Relaxed structures: amorphous W53B37N5Ta5

A learned potential made each cell by melting and quenching, and DFT then relaxed it at 0 K.

A cell of the glass, with its volume free (B36N5Ta5W52), relaxed in r2SCAN:
98
Lattice="10.635 0 0 0 10.635 0 0 0 10.635" pbc="T T T"
W 1.186 0.024 0.147
W 7.043 3.414 0.148
W 8.322 1.023 0.405
W 6.768 7.779 0.385
B 2.071 3.834 0.546
W 1.321 6.196 0.496
B 7.582 5.617 0.578
B 3.416 0.568 0.703
B 6.68 10.053 0.91
B 9.258 3.043 0.958
W 4.355 9.024 0.973
N 0.325 9.277 1.182
W 4.525 2.943 1.308
B 3.355 6.981 1.312
W 9.376 6.636 1.61
B 0.603 7.995 1.81
W 8.912 9.451 1.826
W 2.083 1.974 1.975
B 7.074 6.431 2.084
W 10.055 1.394 2.315
W 0.284 4.141 2.325
B 6.283 3.601 2.374
W 8.266 4.408 2.421
W 3.006 4.82 2.46
W 4.646 0.466 2.697
W 7.037 1.563 2.749
B 0.651 6.394 2.722
Ta 6.41 8.665 2.961
W 2.58 7.53 3.22
B 3.224 9.569 3.219
W 5.485 5.558 3.389
B 3.757 2.494 3.493
B 1.616 9.482 3.691
B 2.042 3.337 3.815
N 8.419 8.791 3.815
B 8.717 2.345 4.034
W 10.437 8.138 4.032
W 8.034 6.642 4.078
B 0.399 10.519 4.149
N 3.457 5.84 4.177
B 6.326 0.021 4.289
W 2.528 0.745 4.533
W 8.874 0.132 4.585
W 0.375 2.292 4.643
W 6.762 3.711 4.636
W 1.234 5.489 4.772
B 5.91 7.31 4.763
W 9.314 4.39 5.006
W 4.591 9.319 5.106
W 5.126 1.542 5.343
W 3.603 3.872 5.265
B 9.911 6.579 5.449
Ta 7.246 8.9 5.72
B 9.076 2.168 5.793
Ta 4.149 6.636 5.994
Ta 1.953 8.732 5.97
N 6.575 2.588 6.34
W 0.363 0.195 6.532
B 3.423 0.176 6.509
Ta 7.437 6.224 6.637
B 2.104 4.995 6.818
B 9.046 9.798 6.852
W 7.678 0.83 7.001
W 2.532 2.289 7.039
W 10.454 5.306 7.192
W 10.247 8.046 7.276
B 3.807 8.568 7.262
W 8.007 3.587 7.485
N 5.504 6.089 7.477
W 10.43 2.656 7.614
W 5.442 10.099 7.639
W 4.038 4.679 7.965
B 3.898 0.912 8.096
W 5.502 2.428 8.067
W 2.167 7.269 8.364
W 7.737 8.583 8.428
B 8.992 6.514 8.524
B 1.162 0.871 8.632
B 0.988 9.59 8.574
W 9.517 0.167 8.898
W 4.887 7.511 8.912
W 1.555 4.48 8.988
B 7.427 1.73 9.074
W 6.689 5.496 9.121
B 0.207 6.398 9.058
B 8.932 2.594 9.425
W 3.218 9.812 9.363
W 3.058 2.25 9.726
B 5.037 3.634 9.813
B 5.853 9.438 9.759
W 9.533 4.768 10.053
B 8.445 6.742 10.118
W 10.196 8.277 10.092
W 5.54 0.969 10.344
W 0.336 2.373 10.37
B 3.102 7.578 10.355
B 8.211 9.515 10.367
W 3.876 5.358 10.469

A cell of the glass, with its volume free (B38N5Ta5W54), relaxed in r2SCAN:
102
Lattice="10.7117 0 0 0 10.7117 0 0 0 10.7117" pbc="T T T"
W 4.267 4.995 0.008
W 3.559 1.247 0.074
B 10.281 6.622 0.119
W 1.535 3.353 0.284
Ta 0.043 8.908 0.305
W 8.477 5.251 0.516
W 1.782 6.431 0.596
B 8.805 7.615 0.559
B 4.347 7.295 0.66
Ta 6.581 2.856 0.966
B 10.663 4.93 0.977
B 1.72 0.016 1.204
W 10.234 0.721 1.413
N 8.508 1.878 1.377
N 2.713 4.738 1.364
W 3.023 8.865 1.736
B 7.844 0.625 1.778
W 5.539 0.171 1.897
N 5.246 4.377 1.855
B 7.844 7.043 1.937
N 8.042 4.106 2.022
B 3.217 0.567 2.07
W 5.837 8.042 2.259
W 8.432 9.242 2.321
W 10.15 6.763 2.369
W 4.001 2.841 2.528
W 3.926 5.956 2.62
W 1.421 1.712 2.944
W 1.304 4.399 2.882
B 1.703 7.15 2.925
W 0.515 9.24 2.982
Ta 6.784 5.272 3.086
W 8.245 2.63 3.327
B 4.546 9.397 3.256
B 7.585 0.371 3.535
B 10.333 3.053 3.741
B 3.355 4.454 3.993
W 3.606 0.401 4.207
W 5.855 1.999 4.16
W 10.011 0.835 4.342
W 8.22 7.466 4.344
B 0.495 7.297 4.386
W 2.803 8.488 4.41
B 5.942 6.958 4.493
B 8.147 9.689 4.528
B 1.433 0.11 4.615
W 10.163 5.164 4.705
B 7.163 3.905 4.9
B 0.701 2.814 5.038
W 5.738 9.19 5.019
W 2.287 5.91 5.234
W 2.973 2.886 5.287
W 5.072 4.909 5.34
B 4.541 7.279 5.465
W 0.155 9.194 5.564
W 7.577 0.71 5.771
W 9.247 3.028 5.971
B 2.212 10.196 6.016
B 3.875 9.663 6.228
W 7.748 5.74 6.293
B 9.555 10.629 6.508
W 4.7 1.114 6.614
B 3.911 6.375 6.736
W 8.118 8.795 6.742
W 0.817 1.152 6.755
W 6.659 3.029 6.818
W 10.669 6.837 6.76
W 0.997 4.109 6.896
B 3.296 4.603 6.903
B 4.527 3.378 7.037
W 2.251 8.15 7.039
B 9.562 4.958 7.339
W 4.953 8.18 7.745
B 6.937 7.072 7.937
B 9.914 3.368 8.08
W 5.372 5.419 8.099
W 6.649 0.11 8.19
W 9.093 1.261 8.183
W 2.767 2.618 8.22
W 10.627 9.437 8.243
W 2.925 10.493 8.16
W 2.508 5.998 8.505
B 0.613 2.764 8.845
W 7.94 4.188 8.789
B 6.95 8.646 8.759
B 4.723 0.657 8.988
Ta 8.999 7.208 8.954
W 5.383 2.818 9.141
B 0.69 7.332 9.12
W 0.062 5.006 9.379
B 7.366 1.795 9.568
B 4.248 6.972 9.625
W 1.084 0.806 9.814
W 2.547 8.567 9.802
B 9.776 0.091 9.974
N 3.478 3.167 10.044
B 6.334 4.691 10.131
W 5.085 9.351 10.227
B 5.989 0.858 10.328
W 9.494 2.587 10.345
Ta 6.495 6.952 10.35
W 7.895 9.855 10.451

A cell of the glass, with its volume free (B36N5Ta5W52), relaxed in r2SCAN:
98
Lattice="10.5761 0 0 0 10.5761 0 0 0 10.5761" pbc="T T T"
B 0.616 4.026 0.195
W 4.429 10.189 0.208
B 8.723 0.398 0.55
B 9.662 6.797 0.644
B 4.68 3.262 0.831
W 7.191 6.439 0.833
W 4.249 5.456 0.938
W 1.441 6.153 0.978
W 9.935 2.242 1.104
W 8.32 8.918 1.097
B 10.503 10.408 1.289
B 4.383 1.641 1.447
W 2.134 9.275 1.423
W 7.012 3.682 1.499
B 2.947 0.828 1.693
W 2.137 3.111 1.694
Ta 6.744 1.007 1.936
N 5.561 6.806 2.092
W 9.941 4.662 2.225
W 10.42 8.282 2.524
W 3.86 7.772 2.682
W 6.343 8.654 2.68
B 8.436 2.556 2.829
B 7.975 5.208 2.838
B 1.762 7.399 2.852
W 9.114 0.341 3.059
Ta 1.212 0.767 3.21
W 4.748 3.109 3.17
W 2.797 5.251 3.23
B 0.607 6.167 3.237
W 4.394 10.537 3.164
B 10.111 2.602 3.422
W 6.05 5.511 3.577
B 8.474 8.747 3.723
B 1.743 8.977 3.677
B 2.631 3.035 4.051
B 5.938 1.509 4.158
W 9.049 6.622 4.236
B 7.734 1.798 4.256
B 3.112 1.382 4.392
W 0.78 4.229 4.541
N 3.803 6.563 4.478
B 7.152 7.735 4.535
W 8.54 3.918 4.718
W 7.007 10.216 4.761
Ta 1.804 7.081 5.157
W 10.328 9.339 5.165
W 5.006 8.042 5.396
W 9.817 1.603 5.629
W 4.072 4.697 5.616
W 2.298 10.046 5.559
W 4.672 0.617 5.837
W 6.203 3.047 5.765
W 6.791 5.857 6.029
W 1.903 2.196 6.096
N 3.126 8.321 6.357
W 9.828 5.835 6.544
B 0 3.639 6.57
W 7.936 8.394 6.591
B 5.978 9.523 6.776
B 9.239 10.406 6.854
N 1.114 6.446 7.092
Ta 7.142 0.806 7.301
B 3.077 0.755 7.396
W 2.011 4.682 7.378
B 5.903 7.755 7.383
B 10.035 8.963 7.414
W 8.419 3.564 7.493
W 4.302 2.695 7.637
W 1.613 8.283 7.74
W 0.749 0.212 7.837
B 9.312 1.359 7.923
W 4.087 9.313 7.926
B 6.429 2.794 8.102
W 4.527 6.064 8.108
N 9.206 5.239 8.399
B 9.398 7.718 8.352
B 2.269 1.916 8.459
W 7.467 6.329 8.47
W 0.263 2.907 8.801
W 8.626 9.916 9.001
B 3.511 0.751 9.082
W 0.419 6.129 9.133
B 2.662 5.729 9.457
W 6.269 8.546 9.488
W 6.068 4.354 9.588
B 2.396 9.66 9.595
W 8.013 2.023 9.731
B 10.082 0.839 9.781
W 2.96 3.587 9.83
B 8.619 7.636 9.894
W 5.436 1.809 9.985
B 5.535 6.568 10.017
W 3.414 7.694 10.128
Ta 0.226 8.738 10.124
W 8.95 4.614 10.258
B 6.961 10.566 10.426
W 1.601 0.978 10.524

A cell of the glass, with its volume free (B38N5Ta5W54), relaxed in r2SCAN:
102
Lattice="10.7172 0 0 0 10.7172 0 0 0 10.7172" pbc="T T T"
W 7.742 9.648 0.064
W 10.22 5.802 0.168
Ta 8.755 1.683 0.306
W 2.611 8.003 0.325
B 0.29 8.42 0.525
W 5.352 8.475 0.626
W 4.518 3.565 0.987
B 2.702 0.465 1.135
W 5.688 0.813 1.074
B 6.072 5.252 1.168
N 7.236 7.983 1.297
B 1.014 1.021 1.472
Ta 0.216 3.364 1.451
B 3.71 9.911 1.473
N 7.576 0.295 1.554
B 2.439 4.063 1.615
W 3.856 6.007 1.852
W 9.211 7.951 1.897
W 8.118 4.176 2.053
W 1.044 6.736 2.201
N 5.025 9.917 2.284
B 7.551 1.57 2.416
W 1.378 9.588 2.418
B 10.143 5.193 2.512
W 2.69 2.053 2.733
B 9.207 2.159 2.677
W 9.239 10.448 2.702
B 5.636 4.734 2.818
W 6.748 6.773 2.881
W 3.956 8.297 3.047
B 3.836 4.13 3.079
W 5.594 2.47 3.271
B 10.504 8.188 3.62
W 1.596 4.447 3.697
W 0.346 1.431 3.916
N 4.078 1.382 4.061
W 9.207 6.265 4.192
W 9.772 3.67 4.303
Ta 5.621 10.517 4.315
B 5.872 8.143 4.417
B 2.525 9.267 4.365
W 4.461 5.943 4.54
W 8.164 8.89 4.544
W 7.997 1.437 4.608
W 6.995 4.432 4.666
W 1.627 7.137 4.715
W 0.49 9.58 5.131
W 3.871 3.424 5.207
W 2.761 0.556 5.314
B 0.461 5.244 5.538
B 2.481 5.197 5.663
B 9.576 0.226 5.767
W 4.016 8.391 5.796
B 8.172 3.149 5.96
B 6.17 8.996 5.983
W 6.791 6.795 6.055
B 0.604 0.942 6.191
W 1.375 3.14 6.315
B 5.386 4.631 6.308
Ta 6.038 2.213 6.409
B 9.252 9.23 6.353
W 10.043 7.196 6.543
W 7.559 10.445 6.833
B 3.745 2.003 6.879
W 9.498 4.568 6.898
B 1.222 8.163 6.856
W 4.662 10.631 7.073
W 9.267 1.863 7.396
W 4.277 6.224 7.372
W 1.549 5.592 7.63
W 10.702 10.043 7.759
W 6.924 4.42 7.871
B 8.391 6.177 7.936
W 2.014 1.226 8.083
W 2.762 8.984 8.087
B 6.716 6.626 8.332
W 8.567 8.384 8.418
W 5.833 8.612 8.38
B 4.39 1.535 8.453
W 4.16 3.697 8.487
B 2.03 3.581 8.622
B 10.121 5.784 8.615
N 7.323 10.019 8.821
W 6.661 1.302 8.975
B 8.394 3.078 9.06
B 2.84 6.875 9.099
W 0.596 7.638 9.107
B 10.549 1.124 9.155
W 10.7 3.475 9.211
B 4.128 8.059 9.497
B 9.994 9.425 9.829
W 3.95 10.507 9.914
W 4.939 6.007 9.964
B 4.804 2.041 10.076
W 1.21 10.362 10.29
W 6.681 3.568 10.385
W 2.172 5.142 10.365
B 9.443 7.904 10.416
B 8.876 4.06 10.538
Ta 7.61 6.402 10.528
W 2.46 2.313 10.561
B 0.288 1.666 10.693

A cell of the glass, with its volume free (B36N5Ta5W52), relaxed in r2SCAN:
98
Lattice="10.5697 0 0 0 10.5697 0 0 0 10.5697" pbc="T T T"
W 8.201 6.047 0.198
B 3.19 6.07 0.254
W 3.022 1.749 0.665
B 5.217 2.214 0.695
W 5.33 6.443 0.838
W 7.358 1.307 0.934
B 0.447 8.2 0.881
W 6.677 4.004 1.029
B 0.346 1.313 1.129
W 9.315 3.412 1.072
W 9.623 9.988 1.204
W 0.073 5.866 1.268
B 4.788 8.635 1.335
B 9.322 7.672 1.448
Ta 7.186 8.587 1.389
B 2.153 5.432 1.502
B 3.587 9.965 1.472
W 2.705 7.797 1.581
W 3.932 4.297 1.847
W 1.305 3.248 2.13
B 3.736 0.649 2.578
Ta 1.56 10.375 2.681
B 5.915 5.089 2.793
W 5.221 2.266 2.958
W 7.879 6.233 3.028
W 5.612 10.201 3.021
B 7.308 1.071 3.086
W 9.592 1.408 3.085
B 2.711 1.81 3.178
N 10.135 9.835 3.157
W 0.032 7.687 3.394
W 7.654 3.304 3.478
N 1.991 8.344 3.512
W 2.549 6.124 3.607
Ta 5.172 7.527 3.555
W 8.189 9.552 3.701
W 10.206 4.35 3.764
B 4.653 4.806 3.931
B 8.708 7.725 4.53
N 4.383 9.332 4.514
W 2.921 3.548 4.56
B 6.274 5.214 4.595
W 3.888 0.796 4.943
B 0.892 5.888 4.886
W 1.106 1.464 5.016
B 9.569 2.544 5.072
B 9.588 0.634 5.28
W 7.437 1.182 5.262
W 2.378 9.119 5.331
W 5.368 3.186 5.591
B 2.293 5.26 5.696
W 6.978 7.069 5.667
B 0.335 10.086 5.698
W 4.326 6.082 5.843
W 9.693 6.442 5.822
W 8.173 4.25 5.892
B 0.287 8.429 6.051
W 5.593 9.443 6.151
B 2.681 2.203 6.393
W 8.733 9.206 6.358
Ta 0.561 4.019 6.482
B 5.69 1.172 6.566
W 1.759 6.96 6.884
B 7.197 2.593 7.027
W 9.401 1.962 7.245
W 3.19 4.106 7.418
W 6.043 4.866 7.444
B 5.546 7.426 7.446
B 7.104 8.381 7.579
B 10.254 7.677 7.662
N 9.188 0.044 7.923
B 0.038 5.939 7.934
B 5.769 2.581 7.986
W 0.481 9.717 7.991
Ta 4.074 1.047 8.1
W 8.188 6.419 8.1
W 3.608 8.853 8.058
W 7.15 0.455 8.259
W 1.385 1.876 8.328
N 2.282 10.523 8.384
W 4.046 6.313 8.811
W 7.674 3.333 9.123
B 3.079 2.709 9.211
W 10.129 4.101 9.171
W 6.223 8.152 9.529
B 6.352 5.553 9.573
B 10.062 6.267 9.571
W 1.466 7.286 9.584
B 5.935 1.87 9.656
W 4.802 3.811 9.706
W 9.309 8.414 9.718
W 9.607 1.009 9.752
W 2.021 4.301 10.138
B 3.923 8.271 10.233
W 1.86 9.876 10.324
B 7.736 10.024 10.251
B 0.626 2.51 10.496
W 5.222 10.428 10.474

A cell of the glass, with its volume free (B38N5Ta5W54), relaxed in r2SCAN:
102
Lattice="10.7257 0 0 0 10.7257 0 0 0 10.7257" pbc="T T T"
B 8.744 0.458 0.13
Ta 3.395 6.319 0.113
B 1.242 7.561 0.096
B 4.984 0.02 0.454
W 2.765 0.402 0.541
N 1.762 2.232 0.627
W 8.959 5.748 0.581
B 6.801 6.414 0.758
B 10.511 4.111 0.949
Ta 5.845 8.591 0.95
B 8.122 9.529 1.033
Ta 3.221 3.584 1.243
W 6.861 0.861 1.304
B 4.6 1.562 1.362
W 10.206 8.209 1.476
W 1.045 5.893 1.583
N 4.303 7.427 1.606
B 7.261 4.889 1.717
Ta 2.568 8.595 1.687
B 0.934 10.289 1.726
W 8.775 2.956 1.855
W 9.553 0.127 2.165
W 5.887 3.071 2.358
W 5.246 5.662 2.418
W 1.056 1.774 2.506
B 10.274 4.518 2.615
B 2.957 5.541 2.748
W 7.625 7.296 2.655
B 2.399 0.025 2.838
W 4.667 10.676 2.813
W 7.196 9.877 3.375
B 3.828 4.146 3.497
W 4.817 8.068 3.562
B 9.3 8.798 3.572
B 9.848 1.725 3.657
W 10.139 6.596 3.703
W 7.967 4.917 3.796
B 3.042 9.431 3.845
W 3.332 1.976 3.867
B 10.034 3.442 3.933
W 0.777 9.55 3.873
W 7.647 1.684 3.989
W 1.438 4.425 4.002
W 2.06 7.35 4.17
B 6.243 6.416 4.37
W 5.596 3.6 4.967
W 4.002 5.94 5.132
B 5.885 9.261 5.149
W 9.388 10.592 5.085
B 3.284 3.733 5.182
W 0.555 2.097 5.335
W 7.947 7.851 5.277
B 0.844 6.017 5.449
N 0.723 10.694 5.562
B 5.553 7.576 5.711
B 7.395 10.016 5.721
B 7.648 3.958 5.788
W 5.581 0.674 5.862
B 7.154 2.363 5.98
W 9.693 4.869 5.972
W 3.732 8.966 5.97
W 10.487 7.914 6.067
N 3.644 0.098 6.58
W 6.74 5.906 6.577
W 3.51 2.11 6.685
B 4.242 4.216 6.657
W 1.674 4.214 6.861
B 8.382 3.098 7.056
N 3.462 5.463 7.126
W 8.101 0.885 7.234
B 1.419 2.1 7.273
B 8.666 6.862 7.327
W 1.769 6.796 7.39
W 6.339 8.984 7.381
W 0.349 0.224 7.519
W 6.128 3.256 7.69
W 4.496 7.118 7.867
B 10.71 5.242 7.961
W 10.273 2.836 8.142
B 0.641 8.661 8.057
W 9.066 9.123 8.06
B 6.121 1.016 8.236
W 4.22 10.489 8.535
W 8.452 4.86 8.643
B 5.959 5.383 8.56
W 3.802 4.347 8.909
B 9.362 0.501 9.138
W 2.215 2.162 9.218
B 2.022 10.666 9.185
W 10.248 7.076 9.278
W 2.567 8.532 9.306
W 7.115 7.149 9.354
B 5.246 8.564 9.378
W 7.852 2.177 9.651
W 6.939 10.166 9.694
W 0.895 4.653 9.84
W 5.007 1.938 9.938
W 0.239 9.718 10.175
B 9.452 3.689 10.33
B 8.689 8.444 10.44
Ta 6.069 4.457 10.546
W 10.594 1.745 10.655
